Relaxed structures from a DFT study of these cases:
- an O vacancy with added N near the interface of amorphous Al2O3 on bixbyite In2O3(001)
- an O vacancy near the interface of amorphous Al2O3 on bixbyite In2O3(001)

They can include metastable forms and reference structures, such as a clean host or a free molecule. Learned potentials proposed many of the starting structures, and made any amorphous part.

A periodic cell (Al44In48NO137, charge +2, net moment 1 μB), relaxed in r2SCAN:
230
Lattice="10.1571 0 0 0 10.1571 0 0 0 26.5713" pbc="T T T"
O 6.499 4.052 0.111
O 1.963 4.528 0.274
O 3.88 9.493 0.328
In 2.684 7.79 0.947
In 7.874 2.707 1.113
In 0.084 4.972 1.086
In 7.602 7.772 1.14
In 0.215 9.852 1.06
In 5.292 0.583 1.238
In 2.707 2.795 1.231
In 5.353 5.443 1.26
O 9.313 1.254 2.094
O 1.203 6.452 2.131
O 6.307 9.11 2.136
O 4.205 4.041 2.228
O 4.007 6.803 2.333
O 1.72 9.181 2.405
O 3.663 1.345 2.541
O 8.739 4.141 2.484
O 6.796 6.35 2.527
O 9.075 8.674 2.463
O 6.505 1.752 2.619
O 1.372 3.639 2.682
In 7.823 0.13 3.316
In 2.658 5.252 3.301
In 0.476 7.768 3.636
In 9.976 2.676 3.675
In 5.518 7.764 3.661
In 4.916 2.68 3.755
In 2.663 0.157 3.98
In 7.786 5.225 4.055
O 1.344 1.698 4.833
O 6.439 3.672 4.84
O 9.106 6.811 4.802
O 4.004 8.727 4.759
O 8.739 1.265 4.878
O 3.651 4.138 4.909
O 1.726 6.351 4.873
O 6.792 9.195 4.859
O 6.317 6.436 5.242
O 1.247 9.106 5.207
O 4.103 1.334 5.281
O 9.198 4.024 5.263
In 0.149 0.487 6.212
In 2.681 2.698 6.21
In 7.774 2.685 6.224
In 5.217 4.89 6.228
In 0.157 5.578 6.196
In 2.668 7.771 6.192
In 7.753 7.776 6.196
In 5.231 9.962 6.195
O 6.337 1.347 7.216
O 1.251 4.034 7.204
O 4.093 6.428 7.184
O 9.18 9.116 7.189
O 3.644 9.193 7.545
O 1.711 1.273 7.587
O 6.788 4.102 7.579
O 8.729 6.347 7.555
O 1.336 6.809 7.638
O 6.417 8.744 7.633
O 9.1 1.72 7.663
O 4.018 3.647 7.683
In 7.749 0.156 8.409
In 2.668 5.226 8.391
In 4.861 7.779 8.713
In 9.945 7.767 8.727
In 0.491 2.687 8.751
In 5.567 2.676 8.769
In 2.689 0.152 9.083
In 7.773 5.22 9.075
O 6.404 6.801 9.825
O 4.033 1.698 9.938
O 9.107 3.634 9.92
O 3.61 6.364 9.93
O 1.321 8.743 9.875
O 6.785 1.239 10.021
O 1.712 4.114 9.977
O 8.72 9.198 9.953
O 6.377 4.022 10.335
O 9.178 6.42 10.336
O 4.101 9.121 10.336
O 1.259 1.341 10.36
In 5.205 5.572 11.187
In 7.727 7.778 11.239
In 2.686 2.658 11.296
In 7.761 2.682 11.31
In 0.134 4.864 11.27
In 2.656 7.794 11.252
In 0.136 9.961 11.278
In 5.189 0.487 11.354
O 4.13 4.016 12.152
O 9.2 1.355 12.342
O 1.191 6.411 12.33
O 6.31 9.094 12.327
O 6.769 6.335 12.555
O 3.992 6.819 12.617
O 1.371 3.636 12.721
O 8.78 4.085 12.744
O 9.088 8.752 12.674
O 1.683 9.148 12.672
O 3.641 1.277 12.845
O 6.426 1.742 12.797
In 2.697 5.272 13.348
In 7.756 0.118 13.424
In 10.089 2.652 13.835
In 4.869 2.799 13.809
In 5.502 7.628 13.805
In 0.4 7.705 13.815
In 7.788 5.312 14.098
In 2.618 10.127 14.275
O 3.723 4.245 14.803
O 8.791 7.012 14.837
O 4.24 8.904 14.919
O 1.101 1.418 15.104
O 6.596 3.485 15.068
O 6.85 9.165 15.102
O 8.715 1.105 15.161
O 6.102 6.109 15.228
O 2.08 6.335 15.199
O 1.097 8.897 15.446
O 9.152 3.814 15.549
O 4.761 1.444 15.733
Al 7.897 2.531 15.835
Al 5.352 9.832 15.887
N 3.417 1.232 15.991
Al 7.968 8.08 16.016
Al 0.022 0.145 16.108
Al 6.009 4.716 16.289
Al 2.989 4.97 16.266
O 1.485 3.944 16.374
Al 1.863 2.205 16.716
Al 1.617 7.288 16.671
Al 10.075 4.727 16.827
O 9.129 9.065 16.935
O 4.564 4.16 17.107
O 0.032 6.48 17.151
O 7.334 2.1 17.434
O 7.463 4.813 17.398
O 7.052 7.551 17.402
O 0.674 1.08 17.524
O 2.786 6.142 17.622
O 5.65 9.848 17.576
O 1.427 8.487 18.023
O 2.433 2.835 18.413
O 9.725 3.906 18.411
Al 9.84 8.123 18.394
Al 7.562 6.236 18.466
Al 6.529 0.888 18.642
Al 4.159 3.26 18.559
Al 7.977 3.319 18.63
Al 5.893 8.312 18.675
O 4.151 8.002 18.955
Al 0.78 0.707 19.282
O 5.005 1.845 19.3
Al 2.608 8.721 19.334
Al 1.097 3.597 19.402
Al 3.3 6.22 19.397
O 6.249 6.693 19.505
O 8.905 6.931 19.465
O 6.86 9.544 19.631
O 9.746 9.543 19.613
O 2.486 0.281 19.716
O 6.867 4.086 19.735
O 4.257 4.609 19.661
O 7.747 1.757 19.822
O 0.344 2.177 20.195
O 1.864 4.923 20.236
O 2.094 7.352 20.296
Al 5.916 5.416 20.686
Al 8.288 9.758 20.702
Al 3.964 1.034 20.753
Al 6.481 2.679 20.909
O 4.284 6.305 21.231
Al 8.582 6.762 21.287
Al 3.695 4.261 21.431
O 3.11 2.497 21.479
Al 9.291 2.308 21.581
O 5.588 1.272 21.674
Al 1.668 6.196 21.661
O 5.437 3.986 21.809
O 7.306 5.706 21.804
O 7.919 8.356 21.806
O 3.76 9.535 21.756
O 9.128 0.571 21.986
O 10.065 6.122 22.02
O 7.776 2.996 22.074
Al 3.995 7.759 22.219
O 0.167 3.422 22.497
O 2.497 4.699 22.675
Al 1.842 2.879 22.818
O 1.474 0.996 22.901
O 2.399 7.393 22.862
Al 6.962 4.252 23.123
Al 2.928 0.035 23.179
Al 10.149 0.104 23.391
Al 5.748 1.209 23.444
Al 9.975 4.97 23.435
Al 6.954 8.294 23.365
O 5.231 7.757 23.497
O 0.106 8.603 23.941
O 6.914 10.039 23.956
O 4.114 0.969 24.075
O 6.188 2.746 24.147
O 8.451 4.672 24.194
O 6.137 5.404 24.193
O 7.963 7.377 24.447
Al 1.765 7.742 24.55
O 1.661 3.177 24.592
O 0.873 5.902 24.569
O 2.506 9.391 24.636
O 9.488 1.093 24.756
Al 4.843 6.375 24.906
Al 2.34 4.9 25.172
O 4.117 4.603 25.301
Al 7.501 5.797 25.295
Al 7.929 0.378 25.368
O 3.146 6.836 25.448
Al 9.457 7.795 25.398
Al 0.474 2.276 25.572
Al 5.285 3.289 25.566
Al 3.243 0.503 25.735
O 6.031 6.756 26.302
O 0.893 8.103 26.31
O 8.619 9.176 26.301
O 4.231 2.026 26.416
O 1.599 1.191 26.516
O 6.942 1.197 26.506
O 9.595 3.242 26.561
O 8.806 6.36 26.556

A periodic cell (Al44In48NO137, charge +3), relaxed in r2SCAN:
230
Lattice="10.1571 0 0 0 10.1571 0 0 0 26.5713" pbc="T T T"
O 6.553 4.105 0.056
O 1.991 4.534 0.244
O 3.886 9.482 0.313
In 2.676 7.79 0.945
In 7.888 2.714 1.105
In 0.101 4.974 1.076
In 7.605 7.77 1.148
In 0.211 9.847 1.054
In 5.294 0.577 1.232
In 2.713 2.791 1.22
In 5.344 5.446 1.249
O 9.312 1.256 2.076
O 1.208 6.451 2.119
O 6.307 9.11 2.131
O 4.218 4.032 2.21
O 4.002 6.799 2.323
O 1.718 9.177 2.395
O 3.666 1.339 2.53
O 8.747 4.142 2.472
O 6.789 6.344 2.519
O 9.076 8.675 2.461
O 6.511 1.758 2.6
O 1.373 3.643 2.655
In 7.822 0.131 3.309
In 2.664 5.248 3.293
In 0.475 7.762 3.63
In 4.918 2.672 3.746
In 9.98 2.674 3.662
In 5.516 7.759 3.655
In 2.665 0.15 3.969
In 7.784 5.217 4.044
O 4.001 8.719 4.749
O 1.344 1.693 4.816
O 6.439 3.664 4.832
O 9.104 6.802 4.791
O 6.791 9.191 4.85
O 8.741 1.26 4.864
O 3.651 4.129 4.894
O 1.724 6.342 4.861
O 6.314 6.428 5.232
O 1.247 9.099 5.197
O 4.104 1.327 5.271
O 9.196 4.015 5.25
In 0.146 0.477 6.196
In 2.68 2.687 6.196
In 7.772 2.676 6.212
In 5.216 4.881 6.217
In 0.154 5.566 6.181
In 2.666 7.762 6.179
In 7.751 7.767 6.183
In 5.229 9.953 6.184
O 6.334 1.336 7.21
O 1.245 4.02 7.192
O 4.089 6.416 7.175
O 9.177 9.106 7.179
O 8.723 6.331 7.546
O 3.644 9.179 7.534
O 1.707 1.263 7.571
O 6.785 4.089 7.574
O 1.334 6.793 7.625
O 6.416 8.732 7.623
O 9.094 1.707 7.651
O 4.015 3.635 7.672
In 7.746 0.144 8.392
In 2.663 5.21 8.371
In 0.482 2.674 8.732
In 9.935 7.747 8.705
In 4.862 7.763 8.695
In 5.567 2.666 8.755
In 2.684 0.137 9.062
In 7.77 5.203 9.066
O 6.397 6.784 9.82
O 1.31 8.728 9.845
O 4.034 1.682 9.921
O 9.1 3.612 9.92
O 3.61 6.333 9.921
O 8.703 9.178 9.943
O 6.791 1.224 10.021
O 1.7 4.105 9.967
O 1.25 1.324 10.341
O 6.372 4.004 10.337
O 9.173 6.402 10.331
O 4.093 9.098 10.322
In 5.201 5.555 11.178
In 2.64 7.757 11.204
In 7.719 7.758 11.227
In 0.113 9.944 11.237
In 5.196 0.463 11.322
In 2.678 2.652 11.257
In 7.756 2.667 11.314
In 0.122 4.84 11.262
O 4.115 4.003 12.148
O 1.182 6.38 12.324
O 6.3 9.079 12.338
O 9.216 1.337 12.354
O 6.758 6.32 12.552
O 3.978 6.828 12.617
O 1.643 9.096 12.611
O 1.383 3.606 12.725
O 9.073 8.731 12.67
O 3.615 1.239 12.787
O 6.417 1.719 12.809
O 8.787 4.057 12.756
In 2.691 5.266 13.342
In 7.766 0.106 13.413
In 10.127 2.624 13.85
In 4.835 2.792 13.795
In 5.493 7.625 13.793
In 0.386 7.676 13.804
In 7.787 5.3 14.082
In 2.592 10.097 14.132
O 3.741 4.291 14.805
O 8.8 6.984 14.85
O 4.202 8.983 14.93
O 1.317 1.412 15.145
O 6.601 3.459 15.084
O 6.859 9.15 15.104
O 8.828 1.118 15.157
O 6.108 6.119 15.225
O 2.079 6.36 15.199
O 1.121 8.922 15.402
N 4.537 1.393 15.598
O 9.182 3.805 15.552
Al 7.934 2.526 15.832
Al 5.391 9.805 15.912
Al 7.982 8.059 16.026
Al 0.07 0.124 16.126
Al 6.017 4.716 16.282
Al 3.002 5 16.264
O 1.492 3.976 16.378
O 3.634 1.521 16.494
Al 1.634 7.299 16.677
Al 1.832 2.259 16.766
Al 10.072 4.749 16.837
O 9.151 9.054 16.926
O 4.575 4.166 17.111
O 0.05 6.499 17.169
O 7.34 2.1 17.419
O 7.478 4.826 17.384
O 7.05 7.56 17.416
O 0.664 1.105 17.534
O 2.807 6.167 17.624
O 5.663 9.875 17.594
O 1.436 8.52 18.003
O 2.419 2.87 18.435
O 9.732 3.924 18.419
Al 9.852 8.107 18.4
Al 7.54 6.23 18.486
Al 4.155 3.288 18.574
Al 7.976 3.335 18.628
Al 6.545 0.91 18.66
Al 5.902 8.333 18.699
O 4.152 8.036 18.964
Al 0.767 0.718 19.3
O 5.014 1.881 19.313
Al 2.6 8.743 19.338
Al 1.085 3.615 19.44
Al 3.33 6.264 19.403
O 6.237 6.719 19.524
O 8.895 6.927 19.472
O 9.751 9.537 19.617
O 6.874 9.565 19.646
O 2.478 0.304 19.717
O 6.872 4.134 19.724
O 4.255 4.644 19.66
O 7.74 1.803 19.805
O 0.328 2.187 20.206
O 1.877 4.91 20.299
O 2.071 7.354 20.271
Al 5.896 5.433 20.695
Al 8.301 9.73 20.721
Al 3.957 1.052 20.762
Al 6.463 2.699 20.894
O 4.267 6.333 21.233
Al 8.568 6.754 21.295
Al 3.662 4.281 21.432
O 3.094 2.512 21.478
Al 9.278 2.314 21.593
O 5.582 1.283 21.67
Al 1.652 6.214 21.668
O 5.416 3.996 21.796
O 7.281 5.714 21.823
O 7.915 8.345 21.82
O 3.749 9.545 21.753
O 9.115 0.574 21.989
O 10.049 6.116 22.021
O 7.761 3.009 22.061
Al 3.983 7.777 22.231
O 0.157 3.426 22.513
O 2.51 4.711 22.731
Al 1.834 2.879 22.826
O 1.46 0.996 22.891
O 2.376 7.416 22.852
Al 6.939 4.247 23.116
Al 2.913 0.041 23.178
Al 10.141 0.102 23.396
Al 5.742 1.207 23.439
Al 9.942 4.973 23.442
Al 6.953 8.29 23.382
O 5.221 7.77 23.509
O 0.077 8.597 23.94
O 6.913 10.04 23.956
O 4.109 0.962 24.073
O 6.173 2.755 24.132
O 8.413 4.663 24.195
O 6.092 5.406 24.181
O 7.936 7.341 24.458
Al 1.738 7.749 24.548
O 1.678 3.16 24.595
O 0.847 5.899 24.567
O 2.483 9.398 24.633
O 9.488 1.093 24.76
Al 4.834 6.428 24.913
Al 2.345 4.901 25.122
O 4.142 4.609 25.341
Al 7.469 5.749 25.344
Al 7.926 0.379 25.369
O 3.128 6.832 25.415
Al 9.434 7.775 25.399
Al 0.485 2.268 25.572
Al 5.306 3.275 25.577
Al 3.242 0.499 25.732
O 6.015 6.768 26.301
O 0.88 8.096 26.302
O 8.603 9.17 26.297
O 4.243 2.024 26.414
O 1.607 1.188 26.518
O 6.935 1.228 26.485
O 9.612 3.255 26.548
O 8.796 6.349 26.566

A periodic cell (Al44In48NO137, charge +3), relaxed in r2SCAN:
230
Lattice="10.1571 0 0 0 10.1571 0 0 0 26.5713" pbc="T T T"
O 6.534 4.09 0.069
O 1.977 4.535 0.259
O 3.88 9.487 0.315
In 2.675 7.791 0.944
In 7.879 2.713 1.104
In 0.09 4.974 1.079
In 7.6 7.772 1.143
In 0.209 9.85 1.054
In 5.29 0.579 1.231
In 2.707 2.793 1.222
In 5.343 5.445 1.249
O 9.308 1.256 2.081
O 1.202 6.452 2.122
O 6.303 9.11 2.131
O 4.211 4.035 2.215
O 4 6.8 2.324
O 1.714 9.178 2.397
O 3.662 1.341 2.532
O 8.741 4.141 2.475
O 6.787 6.346 2.52
O 9.071 8.675 2.46
O 6.505 1.756 2.603
O 1.37 3.64 2.666
In 7.818 0.131 3.307
In 2.658 5.249 3.292
In 0.47 7.764 3.628
In 4.914 2.674 3.745
In 9.975 2.674 3.663
In 5.512 7.76 3.653
In 2.66 0.152 3.969
In 7.78 5.218 4.044
O 1.34 1.693 4.822
O 6.435 3.665 4.835
O 9.101 6.804 4.792
O 3.999 8.721 4.752
O 8.735 1.26 4.869
O 3.647 4.131 4.899
O 1.721 6.343 4.862
O 6.787 9.192 4.85
O 6.311 6.429 5.234
O 1.244 9.1 5.199
O 4.1 1.329 5.272
O 9.192 4.016 5.254
In 0.143 0.479 6.197
In 2.678 2.688 6.196
In 7.769 2.677 6.212
In 5.212 4.881 6.217
In 0.152 5.568 6.179
In 2.663 7.763 6.178
In 7.747 7.769 6.18
In 5.226 9.955 6.182
O 6.328 1.338 7.215
O 1.243 4.023 7.194
O 4.086 6.417 7.174
O 9.173 9.108 7.179
O 8.721 6.335 7.545
O 3.641 9.183 7.538
O 1.707 1.265 7.579
O 6.78 4.089 7.576
O 1.332 6.796 7.626
O 6.413 8.735 7.623
O 9.092 1.709 7.656
O 4.011 3.633 7.681
In 7.742 0.146 8.39
In 2.66 5.213 8.37
In 0.484 2.677 8.732
In 4.857 7.769 8.691
In 9.935 7.752 8.702
In 5.562 2.667 8.761
In 2.684 0.139 9.068
In 7.769 5.206 9.061
O 6.396 6.789 9.812
O 1.308 8.731 9.849
O 9.102 3.617 9.916
O 3.604 6.345 9.915
O 8.703 9.183 9.941
O 6.785 1.223 10.025
O 4.032 1.684 9.95
O 1.702 4.107 9.972
O 6.374 4.007 10.338
O 9.171 6.406 10.329
O 4.09 9.104 10.333
O 1.253 1.328 10.353
In 5.198 5.565 11.162
In 2.637 7.761 11.21
In 7.716 7.762 11.219
In 0.113 9.947 11.239
In 5.193 0.463 11.337
In 2.672 2.652 11.272
In 7.764 2.667 11.302
In 0.121 4.847 11.258
O 4.113 4.016 12.131
O 1.174 6.384 12.333
O 6.303 9.08 12.336
O 9.208 1.338 12.352
O 6.759 6.319 12.544
O 3.973 6.813 12.609
O 1.646 9.108 12.616
O 1.376 3.611 12.723
O 9.069 8.736 12.663
O 6.424 1.724 12.807
O 8.783 4.061 12.751
O 3.647 1.262 12.885
In 2.686 5.264 13.348
In 7.763 0.103 13.418
In 10.116 2.629 13.843
In 4.879 2.84 13.751
In 5.492 7.611 13.781
In 0.367 7.681 13.797
In 7.783 5.301 14.082
In 2.586 10.065 14.176
O 3.707 4.214 14.797
O 8.772 7.002 14.84
O 4.209 8.937 14.89
O 1.277 1.397 15.13
O 6.592 3.44 15.074
O 6.838 9.172 15.113
O 8.821 1.108 15.156
O 6.079 6.081 15.207
O 2.103 6.33 15.205
O 1.101 8.895 15.404
O 9.168 3.802 15.545
O 4.588 1.415 15.748
Al 7.929 2.515 15.831
Al 5.332 9.772 15.908
Al 7.964 8.075 16.025
Al 0.061 0.111 16.133
N 3.462 1.19 16.329
Al 6.01 4.692 16.284
Al 2.995 4.964 16.265
O 1.48 3.95 16.381
Al 1.63 7.268 16.68
Al 1.839 2.235 16.778
Al 10.067 4.728 16.836
O 9.138 9.049 16.933
O 4.562 4.133 17.101
O 0.041 6.478 17.15
O 7.332 2.09 17.415
O 7.466 4.813 17.381
O 7.029 7.548 17.398
O 0.646 1.097 17.535
O 2.798 6.136 17.627
O 5.648 9.869 17.579
O 1.427 8.496 17.998
O 2.416 2.858 18.445
O 9.72 3.911 18.419
Al 9.845 8.105 18.4
Al 7.538 6.226 18.471
Al 4.148 3.281 18.581
Al 7.969 3.318 18.63
Al 6.531 0.899 18.654
Al 5.89 8.319 18.691
O 4.143 8.023 18.949
Al 0.758 0.714 19.301
O 4.99 1.852 19.288
Al 2.595 8.735 19.327
Al 1.078 3.611 19.44
Al 3.31 6.245 19.407
O 6.235 6.706 19.512
O 8.891 6.923 19.46
O 9.743 9.533 19.615
O 6.863 9.552 19.631
O 2.469 0.294 19.712
O 6.861 4.112 19.722
O 4.254 4.634 19.663
O 7.726 1.782 19.803
O 0.322 2.184 20.209
O 1.869 4.92 20.276
O 2.07 7.357 20.275
Al 5.899 5.427 20.691
Al 8.288 9.738 20.714
Al 3.952 1.044 20.756
Al 6.472 2.695 20.904
O 4.268 6.328 21.228
Al 8.569 6.756 21.289
Al 3.673 4.274 21.436
O 3.096 2.509 21.474
Al 9.288 2.312 21.607
O 5.58 1.282 21.664
Al 1.654 6.212 21.668
O 3.748 9.545 21.749
O 5.422 3.993 21.8
O 7.288 5.708 21.809
O 7.909 8.347 21.81
O 9.115 0.571 21.987
O 10.051 6.12 22.018
O 7.769 3.006 22.065
Al 3.985 7.774 22.227
O 0.163 3.43 22.513
O 2.504 4.71 22.71
Al 1.839 2.883 22.829
O 1.46 0.999 22.891
O 2.38 7.412 22.853
Al 6.946 4.25 23.12
Al 2.913 0.04 23.176
Al 10.142 0.1 23.395
Al 5.739 1.209 23.437
Al 9.95 4.978 23.442
Al 6.95 8.293 23.376
O 5.221 7.768 23.503
O 0.083 8.598 23.938
O 6.91 10.042 23.951
O 4.106 0.968 24.068
O 6.174 2.754 24.132
O 8.423 4.668 24.194
O 6.105 5.41 24.18
O 7.943 7.354 24.452
Al 1.744 7.748 24.548
O 1.674 3.167 24.598
O 0.856 5.902 24.567
O 2.486 9.398 24.631
O 9.485 1.095 24.755
Al 4.833 6.409 24.91
Al 2.342 4.904 25.146
O 4.132 4.61 25.329
Al 7.475 5.767 25.328
Al 7.923 0.381 25.366
O 3.131 6.835 25.425
Al 9.438 7.783 25.398
Al 0.478 2.272 25.572
Al 5.296 3.28 25.572
Al 3.238 0.502 25.732
O 6.017 6.765 26.299
O 0.88 8.1 26.304
O 8.604 9.174 26.296
O 4.235 2.025 26.412
O 1.6 1.189 26.517
O 6.932 1.22 26.488
O 9.603 3.252 26.55
O 8.796 6.354 26.561

A periodic cell (Al44In48NO137, charge +3), relaxed in r2SCAN:
230
Lattice="10.1571 0 0 0 10.1571 0 0 0 26.5713" pbc="T T T"
O 6.519 4.057 0.087
O 1.971 4.523 0.272
O 3.886 9.484 0.324
In 2.69 7.785 0.943
In 7.88 2.704 1.101
In 0.09 4.968 1.077
In 7.605 7.765 1.132
In 0.217 9.844 1.053
In 5.296 0.579 1.229
In 2.712 2.79 1.223
In 5.354 5.436 1.248
O 9.315 1.25 2.084
O 1.204 6.449 2.127
O 6.312 9.107 2.125
O 4.211 4.037 2.218
O 4.009 6.798 2.327
O 1.722 9.176 2.398
O 3.669 1.343 2.532
O 8.741 4.139 2.476
O 6.794 6.348 2.519
O 9.075 8.67 2.455
O 6.509 1.754 2.608
O 1.377 3.637 2.675
In 7.826 0.131 3.302
In 2.657 5.253 3.288
In 0.476 7.768 3.625
In 5.514 7.767 3.644
In 4.921 2.682 3.742
In 9.975 2.68 3.658
In 2.66 0.163 3.964
In 7.788 5.229 4.041
O 4.002 8.733 4.748
O 1.342 1.708 4.823
O 6.436 3.684 4.835
O 9.104 6.816 4.797
O 6.79 9.203 4.846
O 8.736 1.273 4.867
O 3.65 4.148 4.897
O 1.725 6.352 4.871
O 6.312 6.446 5.234
O 1.243 9.114 5.196
O 4.096 1.347 5.271
O 9.201 4.033 5.258
In 0.147 0.499 6.19
In 2.677 2.714 6.189
In 7.775 2.698 6.204
In 5.209 4.905 6.209
In 0.153 5.589 6.187
In 2.661 7.783 6.174
In 7.748 7.785 6.176
In 5.227 9.972 6.169
O 6.33 1.363 7.189
O 1.249 4.054 7.216
O 4.084 6.44 7.186
O 9.178 9.128 7.17
O 3.635 9.209 7.527
O 1.704 1.294 7.571
O 6.783 4.118 7.579
O 8.722 6.363 7.554
O 1.334 6.824 7.64
O 6.41 8.756 7.619
O 9.099 1.738 7.654
O 4.008 3.671 7.668
In 7.746 0.17 8.36
In 2.665 5.245 8.387
In 0.491 2.708 8.732
In 5.564 2.701 8.731
In 4.847 7.792 8.685
In 9.935 7.784 8.706
In 2.683 0.178 9.053
In 7.753 5.246 9.065
O 6.379 6.811 9.811
O 4.031 1.746 9.908
O 9.111 3.675 9.898
O 1.306 8.768 9.867
O 8.698 9.22 9.927
O 6.796 1.265 9.975
O 1.725 4.148 10.018
O 3.591 6.372 9.959
O 1.264 1.381 10.343
O 9.163 6.448 10.344
O 4.083 9.128 10.299
O 6.335 4.036 10.365
In 5.184 5.608 11.203
In 2.634 7.833 11.247
In 7.686 7.807 11.201
In 0.111 10.009 11.222
In 5.212 0.48 11.254
In 2.697 2.685 11.298
In 7.791 2.696 11.256
In 0.122 4.899 11.269
O 9.215 1.381 12.334
O 6.272 9.113 12.319
O 4.134 4.106 12.375
O 1.146 6.441 12.403
O 6.716 6.392 12.546
O 3.932 6.864 12.649
O 9.035 8.796 12.617
O 3.704 1.263 12.69
O 6.502 1.73 12.72
O 8.777 4.111 12.729
O 1.634 9.215 12.652
O 1.382 3.657 12.758
In 7.739 0.12 13.413
In 2.657 5.29 13.377
In 5.006 2.699 13.727
In 10.068 2.656 13.838
In 5.437 7.696 13.822
In 0.297 7.805 13.758
In 7.728 5.332 14.041
In 2.624 0.113 14.171
O 8.709 7.038 14.796
O 4.149 9.031 14.94
O 3.381 3.117 15.002
O 6.596 3.513 15.046
O 1.028 1.325 15.114
O 6.774 9.151 15.101
O 8.658 1.053 15.156
O 5.958 6.056 15.161
O 2.455 6.099 15.282
O 1.132 8.763 15.443
O 9.127 3.752 15.535
N 3.422 1.787 15.632
O 4.839 1.495 15.763
Al 7.863 2.492 15.822
Al 5.312 9.891 15.912
Al 7.919 8.085 16.013
Al 0.03 0.067 16.114
Al 6.054 4.739 16.302
O 1.385 3.901 16.405
Al 2.934 4.824 16.47
Al 1.793 2.174 16.723
Al 1.659 7.212 16.666
Al 9.981 4.686 16.837
O 9.115 9.025 16.93
O 0.052 6.43 17.037
O 4.563 4.176 17.053
O 7.317 2.089 17.431
O 7.511 4.819 17.371
O 7.014 7.504 17.38
O 0.681 1.013 17.537
O 5.632 9.818 17.592
O 2.704 6.053 17.733
O 1.435 8.428 18.01
O 2.456 2.844 18.373
O 9.716 3.883 18.441
Al 9.851 8.107 18.391
Al 7.564 6.221 18.473
Al 6.523 0.857 18.647
Al 4.197 3.232 18.55
Al 7.992 3.259 18.656
Al 5.878 8.283 18.678
O 4.137 7.958 18.948
Al 0.781 0.676 19.31
O 5.005 1.813 19.288
Al 2.6 8.683 19.341
Al 1.111 3.585 19.415
O 8.928 6.9 19.436
Al 3.292 6.19 19.458
O 6.257 6.675 19.511
O 4.274 4.581 19.645
O 6.869 9.51 19.622
O 9.75 9.514 19.61
O 2.49 0.252 19.701
O 6.856 4.058 19.703
O 7.744 1.725 19.811
O 0.356 2.159 20.195
O 1.896 4.885 20.276
O 2.079 7.332 20.322
Al 5.92 5.39 20.683
Al 8.29 9.731 20.706
Al 3.969 1.005 20.758
Al 6.487 2.657 20.911
O 4.278 6.282 21.22
Al 8.595 6.735 21.285
Al 3.695 4.227 21.429
O 3.113 2.47 21.468
Al 9.316 2.288 21.605
O 5.597 1.247 21.665
Al 1.676 6.174 21.7
O 3.759 9.513 21.747
O 5.443 3.961 21.796
O 7.319 5.673 21.783
O 7.928 8.326 21.799
O 9.14 0.548 21.98
O 10.071 6.092 22.021
O 7.792 2.982 22.057
Al 4.003 7.739 22.221
O 0.186 3.405 22.506
O 2.524 4.672 22.698
Al 1.859 2.856 22.834
O 1.479 0.974 22.89
O 2.414 7.374 22.876
Al 6.97 4.23 23.124
Al 2.93 0.011 23.179
Al 0.002 0.08 23.395
Al 5.752 1.186 23.442
Al 9.975 4.949 23.446
Al 6.964 8.274 23.366
O 5.242 7.742 23.486
O 0.111 8.579 23.936
O 6.925 10.021 23.947
O 4.117 0.952 24.064
O 6.192 2.73 24.132
O 8.45 4.646 24.194
O 6.14 5.391 24.176
O 7.97 7.349 24.44
O 1.677 3.15 24.601
O 0.882 5.878 24.564
Al 1.77 7.727 24.562
O 2.503 9.381 24.639
O 9.496 1.079 24.749
Al 4.848 6.359 24.904
Al 2.352 4.883 25.168
O 4.129 4.591 25.306
Al 7.497 5.77 25.301
Al 7.934 0.366 25.363
O 3.154 6.824 25.448
Al 9.457 7.776 25.395
Al 0.479 2.259 25.576
Al 5.297 3.275 25.559
Al 3.245 0.494 25.735
O 6.036 6.746 26.293
O 0.895 8.085 26.305
O 8.621 9.162 26.293
O 4.237 2.016 26.406
O 1.603 1.176 26.519
O 6.944 1.195 26.492
O 9.603 3.235 26.554
O 8.808 6.346 26.554
